Relaxed structures from a DFT study of Hf on B's site in Al7BN8 (Cm)

They can include metastable forms and reference structures, such as a clean host or a free molecule. Learned potentials proposed many of the starting structures, and made any amorphous part.

A periodic cell (Al42B5HfN48, charge +1), relaxed in r2SCAN:
96
Lattice="9.7657 0 0.0055 4.8829 -9.1373 0.0027 -0.0177 0 -10.5579" pbc="T T T"
Al 5.002 -6.082 -10.545
N 12.902 -6.097 -10.541
Al 9.885 -3.058 -10.542
N 8.019 -3.042 -10.544
N 3.117 -0.001 -10.503
Al 5.004 0 -10.545
Al 7.364 -7.565 -9.74
N 10.397 -7.584 -9.682
Al 12.259 -7.591 -9.683
Al 2.482 -1.575 -9.742
N 5.514 -1.554 -9.685
Al 7.375 -1.548 -9.686
N 5.485 -7.632 -9.629
Al 2.485 -4.628 -9.65
N 10.37 -4.596 -9.624
N 5.488 -4.543 -9.627
Al 7.368 -4.512 -9.647
N 10.369 -1.507 -9.627
N 8.036 -7.413 -7.981
N 3.154 -1.727 -7.984
Al 4.851 -7.572 -7.878
Al 9.931 -7.529 -7.911
Al 4.942 -4.598 -7.858
Al 9.826 -4.54 -7.854
Al 5.049 -1.609 -7.914
Al 9.734 -1.567 -7.876
N 12.718 -7.502 -7.805
N 3.032 -4.772 -7.8
N 7.916 -4.369 -7.796
N 7.834 -1.637 -7.809
N 5.537 -6.11 -6.998
N 10.595 -6.055 -6.993
B 12.21 -6.089 -6.995
Al 7.374 -5.969 -6.989
Al 2.491 -3.171 -6.992
N 5.713 -3.083 -6.996
B 7.328 -3.051 -6.997
N 10.42 -3.028 -6.995
N 0.576 -0.001 -7.017
Hf 2.626 -0.001 -7.019
N 5.375 0 -6.991
Al 7.312 -0.001 -6.976
N 12.756 -6.096 -5.399
N 7.873 -3.043 -5.401
Al 4.883 -6.097 -5.273
N 8.004 -6.104 -5.258
N 3.122 -3.036 -5.261
Al 9.766 -3.041 -5.271
Al 9.889 -6.083 -5.246
Al 5.006 -3.056 -5.249
Al 0.029 -0.001 -5.212
Al 4.963 -0.001 -5.154
N 7.93 -0.001 -5.241
N 3.077 -0.001 -5.038
N 5.502 -4.602 -4.363
Al 7.382 -4.59 -4.366
Al 2.5 -4.55 -4.369
N 10.385 -4.536 -4.361
N 5.487 -7.599 -4.347
N 10.4 -7.601 -4.325
Al 12.264 -7.622 -4.339
Al 2.485 -1.607 -4.251
N 5.518 -1.537 -4.328
Al 7.382 -1.517 -4.342
N 10.37 -1.539 -4.345
Al 7.368 -7.532 -4.248
Al 4.956 -7.625 -2.56
Al 9.852 -7.587 -2.552
Al 4.965 -4.565 -2.586
Al 9.847 -4.573 -2.583
Al 4.969 -1.551 -2.555
Al 9.84 -1.514 -2.557
N 12.813 -7.745 -2.509
N 7.935 -7.458 -2.456
N 7.932 -4.687 -2.536
N 3.05 -4.454 -2.539
N 3.051 -1.683 -2.459
N 7.932 -1.396 -2.511
N 5.715 -6.088 -1.736
B 7.356 -6.066 -1.711
N 10.443 -6.073 -1.714
Al 12.279 -6.088 -1.707
B 2.473 -3.075 -1.715
N 5.56 -3.064 -1.716
Al 7.396 -3.052 -1.709
N 10.598 -3.05 -1.733
N 0.678 0 -1.712
Al 2.515 -0.002 -1.691
N 5.71 0 -1.742
B 7.35 -0.002 -1.724
N 7.874 -6.039 -0.158
N 2.991 -3.102 -0.16
N 7.889 -0.002 -0.132
Al 9.774 -6.075 -0.011
Al 4.891 -3.064 -0.014
Al 0.016 -0.001 0

A periodic cell (Al42B5HfN48, charge -1), relaxed in r2SCAN:
96
Lattice="9.7657 0 0.0055 4.8829 -9.1373 0.0027 -0.0177 0 -10.5579" pbc="T T T"
Al 4.903 -3.049 -10.552
Al 5.002 -6.086 -10.526
Al 9.784 -6.088 -10.55
N 12.903 -6.147 -10.509
Al 9.884 -3.052 -10.523
N 8.02 -2.991 -10.51
N 3.145 -0.001 -10.497
Al 5.046 0 -10.55
Al 9.693 -0.001 -10.474
Al 7.387 -7.561 -9.728
N 10.429 -7.592 -9.673
Al 2.507 -1.58 -9.73
N 5.545 -1.545 -9.677
Al 12.331 -7.736 -9.596
N 5.527 -7.61 -9.632
Al 2.492 -4.654 -9.632
N 10.373 -4.597 -9.614
N 5.491 -4.541 -9.616
Al 7.376 -4.484 -9.627
N 10.412 -1.528 -9.629
Al 7.447 -1.402 -9.599
N 8.065 -7.425 -7.974
N 3.187 -1.716 -7.977
Al 4.771 -7.645 -7.908
Al 9.981 -7.518 -7.896
Al 5.102 -1.62 -7.899
Al 9.652 -1.492 -7.906
N 3.018 -4.709 -7.783
Al 4.923 -4.625 -7.844
Al 9.808 -4.513 -7.841
N 7.905 -4.43 -7.778
N 12.666 -7.305 -7.684
N 7.778 -1.831 -7.686
Al 7.404 0 -7.148
N 5.495 -9.136 -6.976
N 5.515 -6.155 -7.003
Al 7.355 -6.01 -6.985
N 10.564 -6.003 -6.965
B 12.201 -6.019 -6.96
Al 2.471 -3.128 -6.988
N 5.682 -3.136 -6.967
B 7.317 -3.119 -6.961
N 10.397 -2.982 -7
Hf 2.647 -0.003 -7.012
N 5.401 0.001 -7
N 12.75 -6.042 -5.355
N 7.867 -3.095 -5.358
Al 4.874 -6.105 -5.272
Al 9.756 -3.032 -5.27
N 7.927 0 -5.302
N 7.983 -6.112 -5.237
Al 9.867 -6.066 -5.238
Al 4.985 -3.071 -5.24
N 3.1 -3.026 -5.241
Al 0.023 0.001 -5.212
Al 4.995 0 -5.177
N 3.101 -0.001 -5.023
Al 12.263 -7.613 -4.393
Al 7.381 -1.525 -4.396
N 5.486 -7.604 -4.331
N 10.397 -7.59 -4.339
N 5.489 -4.612 -4.341
Al 7.369 -4.602 -4.331
Al 2.487 -4.536 -4.334
N 10.372 -4.525 -4.339
N 5.514 -1.546 -4.341
N 10.369 -1.533 -4.329
Al 7.363 -7.547 -4.238
Al 2.48 -1.591 -4.241
N 12.808 -7.726 -2.578
Al 9.846 -7.586 -2.565
Al 4.96 -4.567 -2.564
Al 9.843 -4.57 -2.561
Al 4.963 -1.551 -2.567
N 7.927 -1.413 -2.58
Al 4.947 -7.633 -2.544
N 7.928 -4.685 -2.503
N 3.046 -4.454 -2.507
Al 9.831 -1.504 -2.542
N 7.929 -7.455 -2.445
N 3.045 -1.685 -2.448
N 5.681 0.001 -1.786
B 7.353 -0.001 -1.802
N 5.712 -6.086 -1.721
B 7.363 -6.059 -1.688
N 10.445 -6.08 -1.71
Al 12.285 -6.122 -1.682
B 2.481 -3.081 -1.692
N 5.562 -3.057 -1.712
N 10.595 -3.05 -1.718
Al 7.402 -3.017 -1.685
N 0.667 0 -1.673
Al 2.505 -0.001 -1.664
N 7.849 -0.001 -0.349
N 7.894 -6.027 -0.146
N 3.013 -3.113 -0.149

A periodic cell (Al42B5HfN48, charge -3), relaxed in r2SCAN:
96
Lattice="9.7657 0 0.0055 4.8829 -9.1373 0.0027 -0.0177 0 -10.5579" pbc="T T T"
Al 5.005 -6.088 -10.552
Al 5.012 -0.019 -10.553
N 7.998 -9.127 -10.482
Al 14.561 -9.13 -10.475
N 7.99 -3.016 -10.508
Al 9.856 -3.041 -10.531
Al 12.318 -7.707 -9.67
N 10.418 -7.602 -9.699
Al 7.383 -7.549 -9.721
Al 2.493 -4.643 -9.705
Al 2.486 -1.563 -9.708
N 5.522 -1.561 -9.673
N 5.524 -7.6 -9.628
N 5.485 -4.551 -9.614
N 10.371 -4.59 -9.639
Al 7.367 -4.507 -9.627
N 10.395 -1.526 -9.631
Al 7.425 -1.442 -9.593
N 8.057 -7.418 -7.97
N 3.177 -1.707 -7.956
Al 4.752 -7.656 -7.913
Al 9.973 -7.517 -7.919
N 3.002 -4.693 -7.857
Al 9.798 -4.506 -7.864
Al 5.088 -1.622 -7.895
Al 9.629 -1.461 -7.913
N 12.638 -7.306 -7.774
Al 4.905 -4.642 -7.843
N 7.891 -4.435 -7.777
N 7.759 -1.836 -7.686
Al 12.293 -9.121 -7.143
Hf 7.525 -9.131 -6.994
N 10.289 -9.131 -7.009
N 5.489 -6.163 -6.978
Al 7.33 -6.012 -6.967
N 10.534 -5.998 -7.01
B 12.189 -6.014 -7.03
Al 2.463 -3.144 -6.986
N 5.667 -3.14 -6.971
B 7.306 -3.124 -6.956
N 10.385 -2.974 -7.016
N 0.618 0 -6.963
N 12.702 -6.032 -5.542
N 7.872 -3.088 -5.366
N 12.805 -9.109 -5.295
Al 9.888 -6.062 -5.252
Al 9.767 -3.036 -5.272
Al 4.901 -9.134 -5.201
Al 9.901 -9.126 -5.174
Al 4.809 -6.104 -5.203
N 7.993 -6.113 -5.236
Al 4.976 -3.072 -5.238
N 3.093 -3.049 -5.236
N 3.121 -0.005 -5.018
N 5.514 -4.588 -4.361
N 10.388 -4.527 -4.354
Al 7.381 -1.513 -4.387
N 5.513 -7.627 -4.345
N 10.414 -7.581 -4.349
Al 12.315 -7.519 -4.329
Al 2.543 -4.633 -4.281
Al 7.376 -4.601 -4.323
N 5.511 -1.544 -4.344
N 10.358 -1.533 -4.326
Al 7.373 -7.55 -4.224
Al 2.473 -1.604 -4.234
Al 9.89 -7.602 -2.565
Al 4.825 -7.524 -2.587
Al 4.835 -4.684 -2.609
Al 9.886 -4.555 -2.569
Al 4.929 -1.588 -2.565
N 7.9 -1.491 -2.568
N 12.71 -7.967 -2.507
N 7.964 -4.7 -2.505
Al 9.796 -1.468 -2.534
N 7.965 -7.449 -2.44
N 2.957 -4.227 -2.438
N 3.014 -1.603 -2.44
Al 12.383 -6.113 -1.892
N 5.636 -0.056 -1.766
B 7.318 -0.083 -1.78
N 5.505 -9.075 -1.685
Al 7.348 -9.086 -1.663
N 5.794 -6.086 -1.696
B 7.391 -6.061 -1.688
N 10.492 -6.078 -1.741
N 5.524 -3.12 -1.738
Al 7.369 -3.079 -1.696
B 2.45 -2.992 -1.683
N 10.549 -2.994 -1.707
N 7.821 -0.063 -0.3
N 7.933 -6.029 -0.135
N 2.999 -3.062 -0.126
Al 9.837 -6.087 -0.032
N 12.924 -6.139 -0.043
Al 4.903 -3.067 -0.015

A periodic cell (Al42B5HfN48, charge -2, atomic moments summing to 0.5 μB), relaxed in r2SCAN:
96
Lattice="9.7657 0 0.0055 4.8829 -9.1373 0.0027 -0.0177 0 -10.5579" pbc="T T T"
Al 9.748 -0.015 -10.551
Al 9.876 -9.128 -10.542
Al 4.968 -6.095 -10.54
N 12.869 -6.079 -10.523
N 3.12 -0.017 -10.502
N 10.403 -7.582 -9.669
Al 7.362 -4.538 -9.707
Al 2.452 -1.552 -9.694
N 5.528 -1.551 -9.711
Al 7.389 -1.556 -9.749
N 5.434 -7.634 -9.623
Al 7.321 -7.635 -9.65
Al 12.26 -7.577 -9.647
Al 2.477 -4.605 -9.636
N 10.364 -4.601 -9.617
N 5.475 -4.55 -9.644
N 10.335 -1.534 -9.629
N 3.206 -1.81 -7.993
Al 9.953 -7.514 -7.895
N 8.094 -7.353 -7.95
Al 4.94 -4.613 -7.868
N 7.909 -4.385 -7.868
Al 5.074 -1.638 -7.939
N 7.823 -1.631 -7.878
Al 9.732 -1.554 -7.859
Al 4.861 -7.616 -7.849
N 12.711 -7.501 -7.77
N 3.031 -4.783 -7.786
Al 9.814 -4.534 -7.846
B 7.337 -3.065 -7.07
Hf 2.701 -0.018 -7.114
N 5.543 -6.118 -6.998
B 12.222 -6.097 -6.973
N 10.607 -6.047 -6.974
Al 7.386 -5.946 -6.963
Al 2.487 -3.18 -6.968
N 5.704 -3.107 -7.032
N 10.414 -3.032 -6.97
N 0.532 -0.015 -6.983
N 5.369 -0.016 -7
Al 7.327 -0.038 -6.953
N 7.844 -3.045 -5.608
N 12.772 -6.108 -5.382
Al 4.907 -6.094 -5.26
Al 5.035 -3.06 -5.256
N 8 -6.056 -5.22
Al 9.878 -6.084 -5.231
N 3.137 -3.042 -5.247
Al 9.702 -3.044 -5.21
Al 0.031 -0.011 -5.208
N 7.918 -0.05 -5.203
Al 4.937 -0.017 -5.145
N 7.945 -9.128 -5.01
N 5.522 -4.598 -4.359
N 10.409 -4.559 -4.359
Al 12.26 -7.652 -4.324
N 5.473 -7.6 -4.331
N 10.393 -7.609 -4.323
Al 2.51 -4.553 -4.347
Al 7.449 -4.454 -4.271
Al 7.444 -1.657 -4.257
Al 2.485 -1.585 -4.252
N 5.534 -1.546 -4.33
N 10.384 -1.53 -4.344
Al 7.361 -7.53 -4.244
Al 5 -4.583 -2.579
Al 9.738 -4.511 -2.605
Al 9.736 -1.588 -2.583
Al 4.997 -1.544 -2.555
Al 4.93 -7.654 -2.546
N 12.792 -7.673 -2.493
Al 9.818 -7.569 -2.547
N 3.073 -4.446 -2.522
N 3.067 -1.703 -2.453
N 7.91 -7.528 -2.438
N 7.859 -4.914 -2.419
N 7.865 -1.186 -2.402
Al 7.469 -3.06 -1.904
N 10.557 -9.093 -1.725
B 12.222 -9.069 -1.695
B 7.345 -6.157 -1.671
N 5.671 -6.139 -1.709
N 10.408 -6.039 -1.716
Al 12.247 -6.047 -1.699
B 2.486 -3.069 -1.704
N 5.587 -3.068 -1.731
N 10.631 -3.059 -1.712
N 0.652 -0.048 -1.716
Al 2.495 -0.048 -1.69
N 12.762 -9.092 -0.089
N 7.846 -6.127 -0.102
N 2.999 -3.083 -0.142
N 8.026 -3.064 -0.065
Al 9.746 -6.086 -0.007
Al 4.905 -3.059 -0.037
Al 9.885 -3.071 0.001

A periodic cell (Al42B5HfN48, atomic moments summing to 0.4 μB), relaxed in r2SCAN:
96
Lattice="9.7657 0 0.0055 4.8829 -9.1373 0.0027 -0.0177 0 -10.5579" pbc="T T T"
Al 5.001 -6.087 -10.536
N 12.899 -6.124 -10.527
Al 9.883 -3.065 -10.533
N 8.017 -3.027 -10.529
N 3.13 -0.007 -10.498
Al 5.022 -0.006 -10.548
Al 9.724 -0.007 -10.498
Al 7.374 -7.569 -9.734
N 10.413 -7.595 -9.677
Al 2.492 -1.585 -9.736
N 5.53 -1.555 -9.681
Al 7.409 -1.496 -9.651
Al 12.293 -7.655 -9.647
N 5.508 -7.619 -9.634
Al 2.484 -4.644 -9.64
N 10.367 -4.604 -9.618
N 5.485 -4.547 -9.62
Al 7.367 -4.507 -9.637
N 10.392 -1.532 -9.631
N 8.049 -7.423 -7.978
N 3.17 -1.73 -7.981
Al 4.804 -7.628 -7.899
Al 9.951 -7.529 -7.904
Al 5.07 -1.621 -7.906
Al 9.686 -1.523 -7.896
N 3.017 -4.749 -7.79
Al 4.926 -4.623 -7.849
Al 9.81 -4.529 -7.847
N 7.903 -4.403 -7.786
N 12.68 -7.408 -7.742
N 7.794 -1.743 -7.745
N 5.517 -6.147 -7.003
B 12.195 -6.062 -6.98
Al 7.356 -5.996 -6.988
N 10.572 -6.033 -6.979
Al 2.473 -3.155 -6.991
N 5.69 -3.119 -6.982
B 7.313 -3.089 -6.983
N 10.4 -3.003 -7
N 0.592 -0.006 -6.986
Hf 2.632 -0.01 -7.017
N 5.388 -0.006 -6.994
Al 7.35 -0.007 -7.039
N 12.746 -6.077 -5.376
N 7.863 -3.074 -5.379
Al 4.873 -6.11 -5.274
N 3.104 -3.037 -5.252
Al 9.755 -3.04 -5.271
N 7.925 -0.007 -5.263
N 7.986 -6.115 -5.248
Al 9.871 -6.08 -5.242
Al 4.989 -3.071 -5.245
Al 0.024 -0.006 -5.205
Al 4.974 -0.007 -5.163
N 3.087 -0.007 -5.027
Al 12.258 -7.623 -4.361
N 5.491 -4.614 -4.355
Al 2.488 -4.55 -4.353
N 10.373 -4.536 -4.352
Al 7.377 -1.529 -4.363
N 5.481 -7.607 -4.334
N 10.393 -7.601 -4.331
Al 7.371 -4.602 -4.35
N 5.512 -1.55 -4.334
N 10.364 -1.543 -4.332
Al 7.36 -7.546 -4.241
Al 2.477 -1.606 -4.245
Al 9.843 -7.593 -2.558
Al 4.959 -4.574 -2.577
Al 9.841 -4.577 -2.574
Al 4.961 -1.557 -2.561
N 12.805 -7.743 -2.539
Al 4.947 -7.637 -2.546
N 7.927 -4.691 -2.522
N 3.045 -4.46 -2.525
N 3.043 -1.691 -2.452
Al 9.831 -1.515 -2.544
N 7.924 -1.409 -2.541
N 7.926 -7.462 -2.447
N 5.69 -0.005 -1.764
B 7.344 -0.006 -1.76
N 5.71 -6.092 -1.728
B 7.356 -6.072 -1.699
N 10.44 -6.083 -1.713
Al 12.278 -6.108 -1.696
B 2.474 -3.083 -1.703
N 5.558 -3.067 -1.716
N 10.593 -3.058 -1.725
Al 7.396 -3.043 -1.699
N 0.665 -0.006 -1.683
Al 2.503 -0.008 -1.674
N 7.883 -6.039 -0.153
N 3.001 -3.114 -0.156
N 7.859 -0.007 -0.243
Al 9.786 -6.088 -0.002
Al 4.904 -3.063 -0.004

A periodic cell (Al105B14HfN120, charge +1), relaxed in r2SCAN:
240
Lattice="9.7746 -9.1373 5.2844 -9.7746 -9.1373 -5.2844 4.8652 -9.1373 -10.5552" pbc="T T T"
N -1.748 -20.008 -13.264
N -1.748 -16.542 -13.263
Al -4.913 -16.691 -13.161
Al 0.048 -22.89 -13.131
Al 0.048 -13.66 -13.131
N 0.821 -21.366 -12.27
Hf -2.266 -18.275 -12.297
N 0.473 -18.275 -12.266
N -4.246 -15.225 -12.273
N 0.821 -15.184 -12.271
Al -2.408 -15.089 -12.266
N 2.967 -21.333 -10.669
N 2.967 -15.217 -10.669
N -1.927 -12.177 -10.673
Al -4.916 -15.228 -10.553
N 3.111 -24.37 -10.526
Al 0.113 -21.331 -10.52
Al 4.862 -21.326 -10.548
N 3.072 -18.275 -10.535
N -1.775 -15.241 -10.534
Al 0.113 -15.219 -10.52
Al 4.862 -15.225 -10.548
Al -0.031 -12.175 -10.549
N 3.112 -12.18 -10.525
Al 4.858 -9.138 -10.549
Al 0.063 -18.275 -10.424
N -1.824 -18.275 -10.307
N 5.486 -25.907 -9.629
Al 2.47 -22.882 -9.635
N 5.483 -22.822 -9.627
N 0.626 -19.809 -9.598
Al 2.499 -19.786 -9.623
N 5.46 -19.82 -9.629
Al 2.5 -16.765 -9.623
N -4.294 -16.728 -9.626
N 0.627 -16.741 -9.598
N 5.46 -16.73 -9.629
N -4.285 -13.737 -9.64
Al -2.405 -13.726 -9.635
N 0.588 -13.671 -9.627
Al 2.471 -13.668 -9.635
N 5.483 -13.728 -9.628
N 0.582 -10.681 -9.631
Al 2.452 -10.691 -9.649
N 5.487 -10.642 -9.63
Al -2.415 -16.663 -9.517
Al 4.931 -22.841 -7.853
Al -4.827 -13.702 -7.862
Al 4.931 -13.709 -7.853
Al -4.823 -10.674 -7.865
Al 4.862 -10.721 -7.877
Al 0.052 -10.648 -7.853
N 3.018 -22.968 -7.794
N 7.905 -22.632 -7.793
N 7.9 -19.905 -7.793
Al 0.066 -19.822 -7.82
Al 4.939 -19.782 -7.843
Al 9.818 -19.799 -7.847
N 3.026 -19.674 -7.784
N 3.026 -16.876 -7.784
Al 4.939 -16.768 -7.843
Al 9.818 -16.752 -7.847
Al 0.067 -16.728 -7.821
N 7.9 -16.645 -7.793
N 7.905 -13.918 -7.793
N -1.858 -13.832 -7.794
Al 0.055 -13.715 -7.846
N 3.018 -13.582 -7.793
N -6.74 -10.788 -7.806
N 2.981 -10.802 -7.803
N -1.862 -10.534 -7.799
N 2.981 -7.473 -7.803
N -1.855 -16.594 -7.724
N 0.648 -21.334 -6.972
Al 2.487 -21.323 -6.967
N 5.686 -21.314 -7.009
B 7.325 -21.291 -7.004
N 10.414 -21.302 -6.976
N 0.806 -18.275 -7.002
B 2.442 -18.275 -6.984
N 5.525 -18.275 -6.982
Al 7.361 -18.275 -6.968
N 10.577 -18.275 -7
B 7.325 -15.259 -7.004
N -4.079 -15.23 -7.006
B -2.439 -15.228 -6.962
N 0.649 -15.217 -6.972
Al 2.487 -15.227 -6.967
N 5.686 -15.236 -7.008
N 10.414 -15.248 -6.977
Al 7.366 -12.324 -6.982
B -7.32 -12.21 -7.02
N -4.234 -12.189 -7.011
Al -2.396 -12.184 -6.985
N 0.799 -12.183 -7.007
B 2.419 -12.183 -6.995
N 5.528 -12.187 -6.989
N -4.076 -9.137 -7.026
B -2.441 -9.137 -7.01
N 0.645 -9.137 -6.994
Al 2.481 -9.138 -6.979
N 5.456 -9.138 -7.008
N -6.788 -12.229 -5.463
N 2.966 -18.275 -5.394
N 12.735 -18.275 -5.379
N -1.92 -15.22 -5.372
N 7.848 -15.235 -5.389
N 2.959 -12.174 -5.397
N -1.902 -9.137 -5.415
N 2.959 -6.1 -5.397
Al 4.866 -18.275 -5.269
Al -0.019 -15.226 -5.259
Al 9.743 -15.238 -5.265
Al -4.886 -12.198 -5.3
N -1.759 -12.192 -5.259
Al 0.111 -12.19 -5.253
Al 4.858 -12.184 -5.269
Al -4.746 -9.138 -5.27
Al -0.013 -9.137 -5.281
Al 0.111 -6.085 -5.253
N 3.128 -21.325 -5.247
Al 5.003 -21.319 -5.25
Al 0.119 -18.275 -5.239
N 8.002 -18.275 -5.246
Al 9.872 -18.275 -5.249
N 3.128 -15.224 -5.247
Al 5.003 -15.23 -5.249
N 7.999 -12.171 -5.25
N -6.64 -9.137 -5.244
N 3.063 -9.137 -5.23
Al 4.911 -9.137 -5.194
Al -7.277 -10.71 -4.479
Al -7.277 -7.565 -4.479
Al 2.487 -19.832 -4.364
N 5.486 -19.772 -4.354
Al 7.364 -19.762 -4.357
Al -2.399 -16.782 -4.35
N 5.486 -16.777 -4.354
Al 7.364 -16.787 -4.357
Al 2.487 -16.717 -4.364
Al 12.227 -16.721 -4.365
N -4.289 -13.682 -4.352
Al -2.403 -13.669 -4.355
N 0.604 -13.729 -4.35
Al 2.481 -13.734 -4.368
N 5.49 -13.674 -4.356
Al 7.369 -13.686 -4.351
N -4.24 -10.693 -4.403
Al -2.37 -10.688 -4.393
N -4.24 -7.583 -4.403
Al -2.37 -7.586 -4.393
N 0.603 -4.546 -4.35
Al 2.481 -4.541 -4.367
N 0.606 -19.825 -4.349
N 0.606 -16.725 -4.35
N 10.357 -16.731 -4.347
N 10.363 -13.741 -4.342
N 5.481 -10.684 -4.342
N 0.573 -10.638 -4.348
Al 2.45 -10.636 -4.348
N 0.573 -7.636 -4.348
Al 2.45 -7.638 -4.348
Al 7.359 -10.748 -4.232
Al 0.071 -16.763 -2.573
Al 9.827 -16.764 -2.568
Al 4.951 -16.737 -2.58
Al 0.066 -13.692 -2.577
Al 4.948 -13.708 -2.578
Al 9.828 -13.697 -2.562
Al -4.712 -10.754 -2.635
Al 0.039 -10.668 -2.568
Al 4.93 -10.648 -2.556
Al 0.039 -7.607 -2.568
Al 4.931 -7.625 -2.555
Al -4.712 -7.521 -2.635
Al 0.066 -4.583 -2.576
N -1.846 -16.88 -2.51
N 7.912 -16.877 -2.514
N 3.035 -16.624 -2.521
N 3.029 -13.815 -2.532
N -1.85 -13.583 -2.51
N 7.916 -13.58 -2.51
N -1.896 -10.775 -2.515
N 3.018 -10.53 -2.516
N 3.018 -7.744 -2.516
N -1.896 -7.5 -2.515
N -1.85 -4.692 -2.51
N 3.029 -4.459 -2.532
N 7.92 -10.817 -2.439
N 0.661 -18.275 -1.704
Al 2.503 -18.274 -1.712
Al -2.387 -15.237 -1.698
N 0.816 -15.223 -1.736
B 2.455 -15.201 -1.736
N 5.541 -15.222 -1.727
Al 7.378 -15.227 -1.7
N 10.573 -15.23 -1.723
B 12.193 -15.229 -1.711
B -2.43 -12.219 -1.699
N 0.642 -12.178 -1.712
Al 2.485 -12.176 -1.703
N 5.695 -12.181 -1.722
B 7.335 -12.183 -1.677
Al -2.45 -9.137 -1.698
N 0.798 -9.137 -1.73
B 2.437 -9.137 -1.711
N 5.536 -9.137 -1.705
Al 7.377 -9.137 -1.664
B -2.43 -6.055 -1.699
N 0.642 -6.097 -1.712
Al 2.485 -6.099 -1.703
N 0.816 -3.052 -1.736
Al -2.387 -3.038 -1.698
N 2.987 -15.183 -0.179
N 7.854 -12.192 -0.088
N 2.967 -9.138 -0.119
Al 0.118 -15.22 0.017
Al 4.888 -15.214 -0.016
N 8.015 -15.22 0.026
N 3.125 -12.167 0.021
Al 5.003 -12.176 0.032
Al 9.756 -12.187 0.025
Al 0.103 -9.138 0.023
Al 4.87 -9.137 0.014
N 3.125 -6.108 0.022
Al 5.003 -6.099 0.032
Al 0.118 -3.055 0.017
N 8.017 -9.137 0.053
Al 2.497 -13.653 0.908
N 5.486 -13.73 0.933
Al 7.372 -13.743 0.929
Al 2.482 -10.682 0.918
N 5.494 -10.632 0.933
Al 7.376 -10.629 0.935
Al 2.482 -7.593 0.918
N 5.494 -7.642 0.933
Al 2.497 -4.622 0.908
Al 9.846 -10.649 2.711
N 7.929 -10.532 2.775
B 7.342 -9.137 3.57
